Relaxed structures from a DFT study of interstitial H in amorphous InGaZnO4 of low density (5.53 g/cm³)

They can include metastable forms and reference structures, such as a clean host or a free molecule. Learned potentials proposed many of the starting structures, and made any amorphous part.

A periodic cell (Ga24HIn24O96Zn24, charge -1), relaxed in r2SCAN:
169
Lattice="13.157 0 0 0 13.157 0 0 0 13.157" pbc="T T T"
O 0.293 9.615 0.005
O 0.334 1.963 0.092
O 10.518 9.826 0.088
O 7.932 12.282 0.078
O 8.693 4.875 0.409
In 4.872 8.48 0.43
Zn 0.564 13.105 0.365
O 3.537 1.745 0.494
Zn 5.071 2.985 0.482
Zn 3.464 12.946 0.481
O 2.563 4.793 0.623
O 6.467 1.709 0.688
Ga 9.475 13.125 0.7
In 2.222 10.213 0.818
In 7.997 3.013 0.933
O 10.776 6.904 0.89
Zn 9.456 8.4 0.94
In 6.212 11.505 1.012
Ga 12.063 10.27 1.073
In 6.93 6.19 1.165
O 3.166 8.473 1.522
O 4.062 11.39 1.503
O 12.471 12.024 1.45
O 0.68 6.366 1.614
O 5.895 4.405 1.678
Ga 12.98 2.511 1.841
In 10.218 5.071 1.914
O 1.885 0.266 1.994
O 11.336 3.263 1.973
O 5.892 7.76 2.235
Zn 2.73 1.953 2.294
Zn 12.304 7.239 2.314
O 9.861 0.358 2.385
Ga 1.892 5.241 2.391
O 1.337 3.388 2.643
O 11.888 9.142 2.563
O 8.293 6.294 2.734
O 1.335 10.587 2.694
H 12.779 1.261 2.797
O 9.038 8.972 2.772
O 8.777 3.503 2.889
O 6.731 10.951 2.871
Zn 10.248 2.137 3.086
Ga 4.862 4.524 3.223
O 3.512 5.783 3.172
In 0.42 12.467 3.236
O 4.212 2.807 3.252
O 11.474 5.765 3.445
In 4.007 8.014 3.374
Zn 3.604 11.902 3.352
In 7.418 8.164 3.734
Ga 10.513 9.388 3.778
O 4.971 0.018 4
Zn 9.955 12.721 4.144
O 2.039 7.986 4.199
Ga 6.576 12.168 4.185
In 8.031 4.988 4.315
Ga 1.849 9.866 4.302
O 3.701 10.082 4.27
O 1.075 5.177 4.629
O 2.105 12.363 4.61
O 8.019 0.018 4.664
Ga 4.598 1.684 4.684
Zn 1.479 3.176 4.736
O 5.894 4.966 4.713
O 10.145 10.913 4.709
Ga 12.313 4.845 4.79
O 12.172 12.928 4.799
O 5.588 8.222 4.891
O 10.255 1.566 4.95
O 12.737 3.013 5.203
O 11.029 8.359 5.236
O 2.822 1.935 5.374
Ga 1.894 6.667 5.449
O 8.157 6.89 5.367
O 0.58 10.227 5.526
In 8.268 1.787 5.659
Zn 4.964 9.964 5.732
O 6.41 11.159 5.706
O 5.98 2.154 5.751
Zn 5.407 6.576 5.801
Ga 11.941 1.403 5.852
Zn 12.745 8.706 5.943
Ga 2.164 0.317 6.024
O 8.254 3.827 5.992
O 11.513 5.552 6.276
O 3.502 6.339 6.277
Zn 12.892 11.777 6.265
In 9.944 7.005 6.429
Zn 10.102 10.477 6.539
O 0.674 7.338 6.629
O 0.494 0.415 6.847
In 6.323 3.885 6.839
Zn 7.201 12.258 6.998
O 8.161 0.846 7.532
O 11.19 1.445 7.625
O 5.911 5.85 7.599
O 9.665 8.824 7.638
O 4.412 10.276 7.62
O 11.842 10.658 7.554
O 3.046 13.151 7.625
In 12.964 5.862 7.827
O 8.739 11.315 7.767
O 6.897 8.556 8.049
O 8.952 6.027 8.148
Zn 9.702 0.011 8.298
In 3.573 6.044 8.325
Ga 4.296 12.001 8.332
O 5.923 12.824 8.377
Ga 7.297 6.755 8.47
O 6.629 2.988 8.644
Ga 8.329 9.718 8.586
O 0.653 2.662 8.655
O 1.586 5.625 8.732
O 11.561 7.159 8.669
Zn 11.32 9.031 8.744
Ga 11.966 2.663 8.792
Ga 5.229 9.12 8.776
In 1.469 0.781 8.903
O 11.62 4.475 8.873
Ga 6.889 1.166 9.004
O 3.858 4.198 9.177
Ga 10.426 5.817 9.246
Zn 12.232 11.611 9.225
O 4.003 7.847 9.372
Zn 1.893 3.898 9.558
O 0.663 12.323 9.825
O 10.565 12.412 9.82
O 3.691 11.787 10.082
O 6.037 9.905 10.189
O 8.183 0.717 10.327
In 5.459 3.539 10.322
O 7.11 6.876 10.293
O 8.842 9.665 10.382
O 11.822 9.888 10.444
O 1.449 9.3 10.482
O 5.647 1.439 10.567
O 2.558 1.5 10.611
O 11.548 2.23 10.557
Zn 1.9 11.26 10.821
Zn 4.082 0.39 10.903
Ga 2.913 8.26 10.86
O 10.01 5.996 11.015
In 10.107 0.939 11.134
O 1.091 4.069 11.363
In 7.289 8.714 11.417
Zn 4.924 10.854 11.446
In 10.197 10.879 11.443
Ga 13.079 8.977 11.468
O 7.029 3.86 11.635
In 8.071 5.573 11.633
O 2.639 6.661 11.734
O 12.716 7.198 11.703
Zn 12.488 3.209 11.875
O 4.217 3.849 12.032
In 6.985 0.699 12.089
O 3.639 9.451 12.093
In 2.293 2.705 12.326
Ga 11.228 6.309 12.358
O 5.189 12.558 12.413
O 10.654 12.605 12.519
Ga 3.845 5.549 12.636
In 0.882 5.798 12.692
O 1.958 11.965 12.683
O 9.129 1.631 12.942
O 12.096 4.784 12.872
O 5.34 6.561 12.861
O 8.073 7.473 12.928
O 6.293 9.806 12.927

A periodic cell (Ga24HIn24O96Zn24, charge -1), relaxed in HSE06:
169
Lattice="13.157 0 0 0 13.157 0 0 0 13.157" pbc="T T T"
O 0.3 9.636 0.018
O 0.349 1.982 0.094
O 10.523 9.836 0.099
O 7.913 12.293 0.067
O 8.673 4.883 0.408
In 4.87 8.472 0.437
Zn 0.565 13.116 0.4
O 3.523 1.761 0.508
Zn 5.067 2.989 0.493
Zn 3.457 12.961 0.498
O 6.489 1.74 0.645
O 2.58 4.795 0.581
Ga 9.459 13.123 0.676
In 2.227 10.23 0.834
In 8.027 3.011 0.893
O 10.768 6.868 0.883
Zn 9.472 8.396 0.948
In 6.2 11.508 0.999
Ga 12.07 10.276 1.089
In 6.917 6.181 1.153
O 3.184 8.506 1.54
O 4.059 11.409 1.51
O 12.472 12.025 1.48
O 0.695 6.365 1.575
O 5.863 4.425 1.675
Ga 12.966 2.56 1.826
O 11.308 3.285 1.942
In 10.181 5.08 1.943
O 1.863 0.291 2.016
O 5.887 7.74 2.236
Zn 2.696 1.987 2.298
Ga 1.924 5.249 2.313
Zn 12.309 7.216 2.293
O 9.836 0.352 2.359
O 11.869 9.123 2.556
O 1.316 3.444 2.652
O 8.272 6.264 2.729
O 1.343 10.602 2.697
H 12.766 1.303 2.78
O 9.03 8.944 2.795
O 8.758 3.503 2.864
O 6.737 11.023 2.851
Zn 10.235 2.13 3.049
Ga 4.845 4.537 3.22
O 3.491 5.788 3.166
O 4.184 2.83 3.265
In 0.429 12.475 3.257
O 11.478 5.759 3.446
In 4.003 8.017 3.382
Zn 3.596 11.903 3.366
In 7.418 8.108 3.724
Ga 10.51 9.394 3.78
O 4.939 0.055 3.998
Zn 9.86 12.708 4.108
O 2.046 7.98 4.217
Ga 6.529 12.204 4.178
In 7.996 4.958 4.302
Ga 1.844 9.854 4.293
O 3.693 10.072 4.276
O 2.11 12.378 4.621
O 7.973 0.043 4.656
Ga 4.571 1.712 4.695
O 5.881 4.977 4.699
O 10.166 10.932 4.699
Zn 1.453 3.21 4.78
Ga 12.3 4.869 4.821
O 1.042 5.18 4.789
O 12.22 12.973 4.819
O 10.208 1.552 4.916
O 5.597 8.211 4.877
O 12.689 3.025 5.196
O 8.165 6.859 5.344
O 10.999 8.412 5.279
O 2.799 1.947 5.386
Ga 1.877 6.698 5.502
O 0.561 10.248 5.481
In 8.245 1.781 5.668
Zn 4.966 9.951 5.731
O 6.357 11.205 5.696
Ga 11.88 1.425 5.803
O 5.956 2.184 5.754
Zn 5.399 6.572 5.808
Ga 2.184 0.315 6.044
O 8.237 3.813 5.974
Zn 12.724 8.767 6.013
O 11.495 5.604 6.287
O 3.501 6.393 6.309
Zn 12.929 11.795 6.277
In 9.921 7.011 6.417
Zn 10.139 10.429 6.528
O 0.665 7.397 6.675
O 0.551 0.357 6.912
In 6.333 3.884 6.855
Zn 7.209 12.233 7.003
O 8.168 0.83 7.526
O 3.101 0.004 7.631
O 11.197 1.438 7.589
O 5.943 5.843 7.595
O 4.43 10.259 7.63
O 11.879 10.604 7.55
O 9.681 8.793 7.673
O 8.758 11.284 7.735
In 12.958 5.888 7.824
O 6.913 8.557 8.066
O 8.967 6.03 8.15
In 3.563 6.045 8.335
Ga 4.319 11.984 8.333
Zn 9.717 13.15 8.277
O 5.952 12.791 8.405
Ga 7.314 6.754 8.478
O 6.628 2.962 8.634
Ga 8.351 9.711 8.594
O 0.66 2.61 8.671
O 1.589 5.569 8.657
Ga 11.978 2.641 8.77
O 11.625 4.451 8.822
O 11.597 7.134 8.761
Zn 11.331 8.998 8.778
Ga 5.239 9.106 8.788
In 1.491 0.741 8.905
Ga 6.904 1.149 9.004
O 3.885 4.218 9.182
Ga 10.439 5.783 9.242
Zn 12.243 11.581 9.228
O 4.001 7.841 9.372
Zn 1.904 3.868 9.52
O 0.665 12.309 9.837
O 10.574 12.402 9.808
O 3.697 11.774 10.079
O 6.025 9.878 10.212
O 8.191 0.717 10.332
In 5.477 3.528 10.311
O 7.144 6.9 10.296
O 8.828 9.694 10.398
O 11.53 2.226 10.533
O 1.452 9.296 10.505
O 11.825 9.879 10.468
O 5.663 1.435 10.562
O 2.572 1.477 10.608
Zn 1.904 11.264 10.839
Zn 4.104 0.378 10.883
Ga 2.919 8.262 10.863
O 10.029 5.945 11.017
In 10.111 0.927 11.118
O 1.128 4.05 11.339
In 7.292 8.724 11.431
In 10.211 10.869 11.448
Ga 13.087 8.977 11.494
Zn 4.914 10.845 11.455
O 7.042 3.901 11.588
In 8.087 5.595 11.629
O 2.646 6.649 11.705
O 12.721 7.206 11.739
Zn 12.518 3.183 11.841
O 4.235 3.836 12.016
In 6.982 0.689 12.077
O 3.64 9.435 12.105
In 2.313 2.689 12.3
Ga 11.243 6.278 12.358
O 5.188 12.558 12.413
O 10.635 12.598 12.502
Ga 3.86 5.54 12.59
In 0.896 5.783 12.651
O 1.96 11.97 12.705
O 12.144 4.77 12.827
O 9.148 1.63 12.925
O 5.331 6.569 12.857
O 8.068 7.477 12.932
O 6.284 9.796 12.944

A periodic cell (Ga24HIn24O96Zn24, charge -1), relaxed in r2SCAN:
169
Lattice="13.157 0 0 0 13.157 0 0 0 13.157" pbc="T T T"
O 10.492 9.765 0.067
Zn 3.576 12.943 0.288
Zn 0.399 13.106 0.341
In 4.851 8.416 0.416
O 2.594 4.72 0.508
O 8.797 4.702 0.493
O 6.359 1.59 0.626
Zn 4.925 2.835 0.611
O 3.304 1.654 0.663
In 2.244 10.223 0.748
Ga 9.466 13.094 0.668
In 6.231 11.489 0.936
In 7.864 2.918 1.033
O 10.881 6.877 0.952
Zn 9.467 8.306 0.992
Ga 12.024 10.253 1.034
In 6.883 6.11 1.151
O 0.796 6.429 1.449
O 3.156 8.499 1.53
O 4.024 11.475 1.465
O 12.427 11.991 1.476
O 5.846 4.319 1.637
In 10.579 4.864 1.656
Ga 0.008 2.477 1.776
O 11.437 2.921 1.883
Ga 1.999 5.272 2.201
O 5.834 7.709 2.196
O 0.919 0.945 2.343
O 9.85 0.284 2.357
Zn 12.529 7.337 2.358
Zn 2.595 1.986 2.49
O 11.907 9.173 2.554
O 1.406 10.648 2.614
O 1.278 3.589 2.701
O 8.137 6.242 2.731
O 9.031 8.915 2.787
O 6.659 10.939 2.805
Zn 10.151 2.123 3.081
O 8.38 3.017 3.051
O 3.528 5.729 3.142
O 4.228 2.756 3.206
Ga 4.921 4.476 3.261
In 0.28 12.314 3.345
In 3.99 7.939 3.373
Zn 3.646 11.788 3.366
H 12.461 6.247 3.622
O 10.52 4.768 3.743
In 7.41 8.017 3.714
Ga 10.507 9.371 3.774
O 4.938 13.145 3.995
O 1.95 7.891 4.116
Zn 9.869 12.688 4.132
Ga 1.779 9.757 4.185
Ga 6.516 12.106 4.157
In 8.401 4.879 4.252
O 3.624 10.005 4.292
O 2.134 12.5 4.442
Ga 4.585 1.662 4.674
O 5.914 4.922 4.742
O 10.153 10.904 4.7
O 7.959 13.061 4.709
Ga 12.102 4.846 4.782
O 5.58 8.185 4.85
O 12.126 12.962 4.846
O 10.158 1.49 4.918
Zn 1.407 3.274 4.97
O 12.633 2.981 5.138
O 0.413 10.362 5.208
O 0.934 5.13 5.273
O 11.001 8.389 5.256
O 2.802 1.974 5.352
O 8.145 6.82 5.366
In 8.154 1.788 5.496
Ga 1.831 6.742 5.555
O 5.951 2.125 5.745
Zn 4.938 9.87 5.727
O 6.334 11.116 5.686
Ga 11.809 1.442 5.802
Zn 5.461 6.542 5.785
Ga 2.191 0.313 5.962
O 8.295 3.789 6.003
Zn 12.68 8.885 6.034
O 11.447 5.66 6.283
O 3.518 6.503 6.278
Zn 12.882 11.82 6.308
In 9.881 7.04 6.439
Zn 10.101 10.445 6.529
O 0.7 7.604 6.723
In 6.372 3.91 6.757
O 0.577 0.342 6.867
Zn 7.235 12.25 6.895
O 8.154 0.851 7.44
O 11.911 10.567 7.51
O 11.217 1.421 7.612
O 5.913 5.841 7.619
O 4.41 10.21 7.609
O 3.112 13.124 7.552
In 12.998 5.921 7.689
O 9.685 8.819 7.679
O 8.736 11.29 7.743
O 6.931 8.506 8.061
O 8.985 6.02 8.189
Zn 9.656 0.029 8.289
In 3.604 6.042 8.295
Ga 4.337 11.952 8.263
O 5.963 12.769 8.345
Ga 7.314 6.701 8.514
O 6.578 2.982 8.579
O 1.597 5.637 8.64
Ga 8.324 9.711 8.601
O 0.684 2.613 8.663
In 1.507 0.728 8.85
Ga 11.993 2.657 8.758
O 11.693 4.469 8.8
O 11.646 7.139 8.758
Zn 11.322 8.981 8.781
Ga 5.26 9.077 8.76
Ga 6.906 1.162 8.902
Ga 10.497 5.787 9.234
Zn 12.226 11.575 9.207
O 3.837 4.262 9.293
O 4.033 7.83 9.381
Zn 1.852 3.937 9.502
O 0.655 12.306 9.813
O 10.564 12.39 9.785
O 3.7 11.74 10.03
O 8.225 0.727 10.232
O 6.078 9.846 10.178
In 5.492 3.516 10.303
O 7.16 6.798 10.34
O 8.845 9.635 10.396
O 11.819 9.892 10.448
O 5.697 1.411 10.503
O 11.497 2.278 10.525
O 1.472 9.313 10.485
O 2.588 1.416 10.586
Zn 4.154 0.352 10.748
Ga 2.931 8.252 10.834
Zn 1.908 11.292 10.822
O 10.08 5.943 11.029
In 10.116 0.93 11.108
O 1.057 4.06 11.331
In 7.317 8.634 11.432
Ga 13.092 8.989 11.444
Zn 4.948 10.798 11.39
In 10.172 10.874 11.444
O 7.043 3.834 11.643
In 8.165 5.484 11.687
O 2.701 6.621 11.673
O 12.751 7.197 11.681
Zn 12.452 3.219 11.855
In 7.039 0.704 12.018
O 4.235 3.679 12.047
O 3.622 9.452 12.097
In 2.276 2.631 12.258
O 5.215 12.511 12.333
Ga 11.266 6.363 12.362
Ga 3.901 5.438 12.52
O 10.698 12.605 12.503
In 0.933 5.792 12.584
O 1.908 12.056 12.729
O 5.34 6.504 12.818
O 9.039 1.58 12.911
O 8.118 7.369 12.947
O 6.286 9.736 12.912
O 12.041 4.771 12.952
O 0.322 1.958 13.11
O 0.285 9.64 13.134
O 7.965 12.212 13.126

A periodic cell (Ga24HIn24O96Zn24, charge -1), relaxed in HSE06:
169
Lattice="13.157 0 0 0 13.157 0 0 0 13.157" pbc="T T T"
O 10.532 9.753 0.059
O 7.904 12.224 0.061
Zn 3.573 12.95 0.315
O 8.714 4.864 0.373
In 4.836 8.393 0.415
Zn 0.413 13.155 0.394
O 2.613 4.715 0.508
O 6.388 1.657 0.555
Zn 4.914 2.847 0.648
Ga 9.446 13.091 0.636
O 3.299 1.665 0.687
In 7.887 3.011 0.71
In 2.241 10.238 0.774
O 10.833 6.741 1.006
Zn 9.507 8.297 0.955
Ga 12.056 10.246 1.04
In 6.193 11.444 0.99
In 6.889 6.118 1.123
O 0.836 6.464 1.406
O 4.021 11.491 1.492
O 12.438 11.983 1.488
O 5.787 4.375 1.622
O 3.186 8.548 1.564
Ga 13.102 2.608 1.754
O 11.425 3.161 2.021
In 10.148 4.935 1.97
Ga 1.998 5.303 2.182
O 5.842 7.692 2.19
O 9.932 0.279 2.295
O 0.83 1.028 2.345
Zn 12.481 7.24 2.272
Zn 2.535 2.05 2.482
O 11.897 9.113 2.52
O 1.415 10.691 2.631
O 8.618 3.344 2.666
O 1.269 3.643 2.702
O 8.156 6.22 2.718
O 9.038 8.895 2.769
O 6.614 10.929 2.862
Zn 10.108 2.099 2.981
O 4.188 2.793 3.238
Ga 4.889 4.509 3.245
O 3.512 5.764 3.15
In 0.271 12.376 3.344
In 3.99 7.96 3.387
Zn 3.605 11.802 3.39
H 12.506 6.101 3.576
In 7.406 8.032 3.673
Ga 10.515 9.385 3.737
O 4.885 0.022 4.003
O 10.373 5.001 4.027
Zn 9.786 12.685 4.061
O 1.975 7.906 4.16
Ga 1.769 9.767 4.184
Ga 6.464 12.159 4.161
In 8.243 4.898 4.326
O 3.608 10.026 4.32
O 7.903 0.031 4.502
O 2.098 12.54 4.456
Ga 4.528 1.687 4.694
O 5.931 4.922 4.711
O 10.153 10.925 4.654
Ga 12.073 4.902 4.837
O 5.59 8.198 4.828
O 10.073 1.52 4.852
O 12.141 13.023 4.864
Zn 1.371 3.311 5.027
O 12.58 3.045 5.167
O 0.381 10.353 5.178
O 10.973 8.447 5.263
O 2.758 1.984 5.389
O 0.95 5.157 5.386
O 8.086 6.858 5.374
In 8.118 1.714 5.613
Ga 1.872 6.755 5.6
Ga 11.71 1.498 5.726
Zn 4.953 9.883 5.721
O 6.302 11.193 5.697
O 5.893 2.123 5.784
Zn 5.509 6.55 5.782
Ga 2.185 0.309 6.001
O 8.204 3.722 6
Zn 12.703 8.855 6.018
O 11.52 5.782 6.349
O 3.57 6.514 6.303
Zn 12.882 11.814 6.286
In 9.872 7.011 6.369
Zn 10.155 10.36 6.477
In 6.313 3.864 6.824
O 0.751 7.638 6.766
O 0.621 0.233 6.955
Zn 7.191 12.132 7.033
O 8.139 0.741 7.466
O 11.191 1.429 7.543
O 11.927 10.535 7.503
O 5.973 5.822 7.605
O 4.443 10.189 7.619
O 3.159 13.132 7.569
In 13.064 5.949 7.737
O 9.741 8.744 7.689
O 8.783 11.217 7.696
O 6.96 8.514 8.064
O 9.04 6.022 8.182
Zn 9.712 13.117 8.235
In 3.645 6.032 8.307
Ga 4.317 11.916 8.29
O 5.956 12.707 8.443
Ga 7.367 6.707 8.481
O 0.708 2.556 8.636
O 6.628 2.921 8.611
O 1.664 5.595 8.633
Ga 8.401 9.657 8.59
Ga 12.018 2.63 8.703
O 11.723 4.439 8.761
Zn 11.4 8.932 8.757
Ga 5.283 9.057 8.775
In 1.524 0.679 8.882
O 11.764 7.109 8.905
Ga 6.91 1.104 8.955
O 3.932 4.216 9.212
Ga 10.557 5.772 9.234
Zn 12.265 11.535 9.199
Zn 1.925 3.869 9.447
O 4.045 7.816 9.384
O 10.592 12.364 9.754
O 0.653 12.294 9.867
O 3.673 11.71 10.046
O 6.049 9.834 10.205
O 8.21 0.647 10.267
In 5.519 3.475 10.322
O 7.173 6.861 10.298
O 8.836 9.663 10.397
O 11.845 9.864 10.443
O 5.7 1.384 10.526
O 11.516 2.213 10.46
O 1.46 9.273 10.505
O 2.602 1.398 10.598
Zn 4.154 0.321 10.75
Ga 2.928 8.23 10.836
Zn 1.885 11.259 10.87
O 10.108 5.876 11.028
In 10.123 0.892 11.06
O 1.163 4.015 11.268
In 7.309 8.686 11.438
Zn 4.91 10.776 11.417
In 10.228 10.828 11.418
Ga 13.084 8.941 11.472
O 7.084 3.872 11.615
In 8.154 5.57 11.603
Zn 12.523 3.181 11.737
O 2.71 6.597 11.662
O 12.708 7.192 11.797
In 7.007 0.611 12.025
O 4.255 3.679 12.036
O 3.599 9.422 12.113
In 2.3 2.616 12.264
Ga 11.268 6.209 12.425
O 5.193 12.494 12.352
Ga 3.908 5.427 12.519
In 0.941 5.75 12.543
O 10.639 12.566 12.464
O 9.074 1.563 12.845
O 12.209 4.708 12.833
O 5.339 6.511 12.802
O 1.911 12.068 12.77
O 8.1 7.441 12.926
O 6.243 9.741 12.929
O 0.315 1.992 13.124
O 0.309 9.669 13.127

A periodic cell (Ga24HIn24O96Zn24, charge -1), relaxed in r2SCAN:
169
Lattice="13.157 0 0 0 13.157 0 0 0 13.157" pbc="T T T"
O 0.264 9.678 0.04
O 8.083 12.195 0.005
O 10.472 9.748 0.189
Zn 3.642 12.903 0.287
In 4.803 8.53 0.4
Zn 0.393 13.048 0.387
In 8.199 3.282 0.534
O 3.487 1.635 0.64
O 6.68 1.837 0.623
Zn 5.102 2.882 0.602
O 2.576 4.84 0.642
Ga 9.575 13.114 0.698
In 2.215 10.258 0.797
O 10.783 6.83 0.897
In 6.321 11.463 0.963
In 6.736 6.178 1.054
Zn 9.431 8.257 1.069
Ga 12.012 10.215 1.156
O 3.095 8.506 1.499
O 4.097 11.443 1.479
O 5.699 4.466 1.636
In 10.625 4.745 1.618
O 0.638 6.338 1.624
O 12.419 11.965 1.575
Ga 0.139 2.41 1.797
O 11.6 2.88 1.997
O 5.806 7.838 2.162
O 1.064 0.862 2.285
O 9.819 0.28 2.417
Zn 2.757 1.924 2.435
Ga 1.935 5.299 2.388
Zn 12.261 7.204 2.385
O 8.067 6.307 2.597
O 1.429 3.479 2.705
O 9.012 3.644 2.709
O 11.894 9.106 2.66
O 1.449 10.698 2.672
O 6.766 10.995 2.847
O 9.068 8.945 2.851
Zn 10.172 2.08 3.038
O 3.511 5.816 3.238
O 4.268 2.796 3.287
Ga 4.864 4.544 3.268
O 11.526 5.595 3.325
In 3.977 8.013 3.353
Zn 3.7 11.835 3.387
In 0.335 12.341 3.403
In 7.407 8.075 3.692
O 5.007 0.075 3.926
Ga 10.516 9.375 3.91
O 1.974 7.977 4.148
In 8.194 5.005 4.199
Ga 6.579 12.204 4.165
Zn 9.946 12.687 4.209
Ga 1.793 9.818 4.256
O 3.655 10.054 4.297
O 2.205 12.58 4.474
Ga 4.657 1.698 4.734
O 5.952 4.966 4.71
Zn 1.555 3.264 4.827
Ga 12.333 4.82 4.775
O 1.075 5.226 4.795
O 10.112 10.902 4.839
O 12.104 13.029 4.811
O 8.025 13.127 4.782
O 10.22 1.62 4.916
O 5.592 8.202 4.853
O 12.788 2.997 5.111
O 8.298 6.862 5.271
O 0.457 10.443 5.286
O 11.046 8.439 5.412
O 2.904 2.022 5.463
Ga 1.818 6.787 5.533
In 8.308 1.779 5.716
Zn 4.963 9.895 5.735
O 6.23 11.267 5.699
Ga 11.886 1.513 5.822
O 6.032 2.126 5.82
Zn 5.366 6.552 5.765
O 8.3 3.828 5.898
Ga 2.211 0.372 6.007
O 11.529 5.535 6.229
O 3.473 6.51 6.303
Zn 12.686 9.058 6.301
Zn 12.817 11.925 6.324
In 9.981 7.03 6.537
O 0.649 7.57 6.704
Zn 10.063 10.35 6.688
O 0.566 0.434 6.846
In 6.423 3.92 6.807
Zn 7.127 12.33 6.947
O 11.9 10.641 7.44
O 8.161 0.85 7.579
O 11.26 1.569 7.571
O 5.847 5.819 7.575
O 4.387 10.251 7.618
O 3.058 13.105 7.615
In 12.933 5.985 7.782
O 9.487 8.815 7.83
O 8.544 11.264 7.812
O 6.772 8.469 7.941
O 8.869 5.944 8.055
In 3.594 6.039 8.318
Ga 4.32 11.977 8.297
Ga 7.267 6.715 8.415
O 5.904 12.88 8.433
O 11.304 7.042 8.504
O 1.589 5.603 8.596
Zn 9.379 12.905 8.573
O 6.59 3.053 8.675
Ga 8.071 9.717 8.673
O 0.748 2.582 8.794
Ga 12.062 2.687 8.751
Ga 5.19 9.07 8.75
In 1.462 0.668 8.915
O 11.827 4.498 8.883
Ga 6.906 1.238 9.014
Ga 10.314 5.523 9.212
Zn 12.232 11.282 9.224
O 3.853 4.31 9.39
O 3.992 7.845 9.411
Zn 10.587 8.495 9.498
Zn 1.862 3.972 9.577
O 0.61 12.202 9.819
O 10.594 12.24 9.869
O 6.243 9.887 10.035
O 3.767 11.747 10.087
O 9.331 4.175 10.153
O 8.273 0.632 10.267
O 7.143 6.816 10.253
In 5.53 3.634 10.424
O 8.912 9.544 10.427
O 11.485 2.318 10.526
H 9.991 3.561 10.519
O 1.463 9.343 10.53
O 11.736 9.735 10.533
O 2.62 1.317 10.645
O 5.787 1.518 10.644
Zn 4.264 0.386 10.759
O 10.111 6.623 10.891
Ga 2.902 8.254 10.881
Zn 1.95 11.311 10.856
In 10.257 0.826 11.098
Zn 5.076 10.813 11.346
O 1.118 4.057 11.426
In 7.325 8.576 11.437
In 8.328 5.566 11.498
Ga 13.116 8.992 11.516
In 10.182 10.835 11.581
O 2.628 6.643 11.718
O 12.834 7.198 11.747
Zn 12.526 3.194 11.858
O 6.922 4.163 11.945
O 3.669 9.516 12.033
In 7.137 0.685 12.106
O 4.208 3.736 12.12
In 2.344 2.585 12.28
Ga 11.254 6.446 12.308
O 5.337 12.521 12.37
Ga 3.843 5.496 12.602
O 10.835 12.573 12.574
In 0.907 5.776 12.727
O 9.229 1.563 12.833
O 11.936 4.777 12.836
O 5.246 6.646 12.753
O 6.31 9.775 12.837
O 1.941 12.057 12.766
O 8.104 7.318 12.946
O 0.379 1.922 13.112
